Relaxed structures: In0.25Ga0.75Sb/In0.3125Al0.6875As on GaAs0.25Sb0.75(001)

Each layer is strained to the substrate's lattice, and an alloy is one quasirandom cell.

Bulk In0.3125Al0.6875As, strained in its (001) plane (11 Al, 16 As and 5 In atoms), relaxed in r2SCAN+rVV10:
32
Lattice="8.4782 0 0 0 8.4782 0 0 0 11.1515" pbc="T T T"
In 0.005 4.274 0.701
Al 4.239 4.273 0.696
In 0.007 8.441 0.696
In 4.234 8.444 0.692
As 6.26 4.352 2.119
As 2.22 4.24 2.18
As 6.359 8.372 2.207
As 2.122 0.002 2.267
Al 2.136 2.136 3.566
In 6.344 2.142 3.567
Al 2.137 6.344 3.557
Al 6.343 6.343 3.561
As 8.469 6.345 4.882
As 4.249 6.359 4.908
As 0.099 2.128 4.991
As 4.139 2.12 5.018
Al -0.001 4.266 6.267
Al 4.238 4.269 6.272
Al -0.001 8.446 6.272
Al 4.238 8.448 6.277
As 6.345 0.001 7.638
As 6.358 4.237 7.612
As 2.119 4.347 7.554
As 2.129 8.371 7.581
In 2.139 2.135 8.988
Al 6.34 2.136 8.989
Al 2.134 6.342 8.981
Al 6.342 6.342 8.976
As 4.228 6.259 10.339
As 0.008 6.356 10.251
As 8.378 2.119 10.367
As 4.34 2.218 10.453

A superlattice of the two layers (15 Al, 24 As, 17 Ga, 16 In and 24 Sb atoms), relaxed in r2SCAN:
96
Lattice="8.4782 0 0 0 8.4782 0 0 0 36.007" pbc="T T T"
Ga 8.461 4.254 0.808
Ga 4.261 8.462 0.839
In 8.456 8.458 0.764
Ga 4.254 4.251 0.853
Sb 2.104 4.264 2.317
Sb 6.369 4.225 2.435
Sb 2.19 8.456 2.381
Sb 6.292 0.013 2.503
Ga 6.346 6.341 4.005
In 2.121 2.14 4.059
Ga 6.348 2.136 4.058
In 2.122 6.339 4.109
Sb 4.322 2.128 5.721
Sb 8.387 2.119 5.713
Sb 4.361 6.348 5.699
Sb 8.348 6.358 5.689
Ga 4.29 4.251 7.243
Ga 8.417 4.253 7.248
Ga 4.292 8.464 7.243
Ga 8.418 8.463 7.246
Sb 2.125 4.317 8.71
Sb 2.117 8.393 8.722
Sb 6.342 4.237 8.849
Sb 6.354 0.003 8.861
In 2.134 2.123 10.391
Ga 6.339 2.128 10.387
Ga 2.139 6.347 10.37
Ga 6.346 6.35 10.383
Sb 8.468 6.299 11.896
Sb 8.368 2.189 11.992
Sb 4.259 6.363 11.961
Sb 4.345 2.113 12.053
Ga 4.297 4.262 13.544
Ga 8.4 4.27 13.548
Ga 4.319 8.455 13.564
In 8.411 8.455 13.63
Sb 2.111 4.229 14.961
Sb 2.243 0.016 15.107
Sb 6.342 4.271 15.21
Sb 6.242 8.46 15.352
In 2.164 2.175 16.804
Ga 6.302 2.168 16.822
In 2.163 6.31 16.755
Ga 6.299 6.32 16.867
Sb 8.392 2.122 18.386
Sb 8.423 6.359 18.366
Sb 4.316 2.245 18.533
Sb 4.277 6.236 18.513
In 0.009 4.254 20.138
In 0.006 8.465 20.137
In 4.23 8.467 20.13
Al 4.243 4.255 20.229
As 6.287 4.335 21.595
As 6.357 8.386 21.648
As 2.12 0.007 21.71
As 2.199 4.236 21.653
Al 2.132 2.129 23.022
In 6.351 2.131 23.037
Al 2.132 6.353 23.004
Al 6.35 6.351 22.998
As 8.468 6.349 24.318
As 4.253 6.36 24.335
As 0.104 2.125 24.443
As 4.137 2.119 24.461
Al 0.001 4.27 25.696
Al 4.24 4.272 25.699
Al 0.001 8.444 25.701
Al 4.241 8.446 25.704
As 6.361 4.238 27.031
As 2.12 4.349 26.97
As 2.129 8.369 26.991
As 6.35 0.001 27.051
In 2.137 2.13 28.391
Al 6.348 2.131 28.396
Al 2.133 6.347 28.382
Al 6.349 6.346 28.38
As 4.228 6.271 29.715
As 0.014 6.359 29.65
As 8.382 2.114 29.776
As 4.341 2.204 29.839
In 0.018 4.278 31.246
Al 4.24 4.276 31.188
In 4.235 8.437 31.24
In 0.016 8.434 31.255
As 6.239 4.366 32.604
As 2.257 4.245 32.685
As 6.359 8.36 32.752
As 2.131 8.476 32.829
In 6.322 2.167 34.04
Al 2.168 2.162 34.081
Al 2.165 6.319 34.086
Al 6.324 6.315 34.082
As 8.469 6.233 35.33
As 0.086 2.239 35.4
As 4.166 2.123 35.541
As 4.259 6.35 35.473
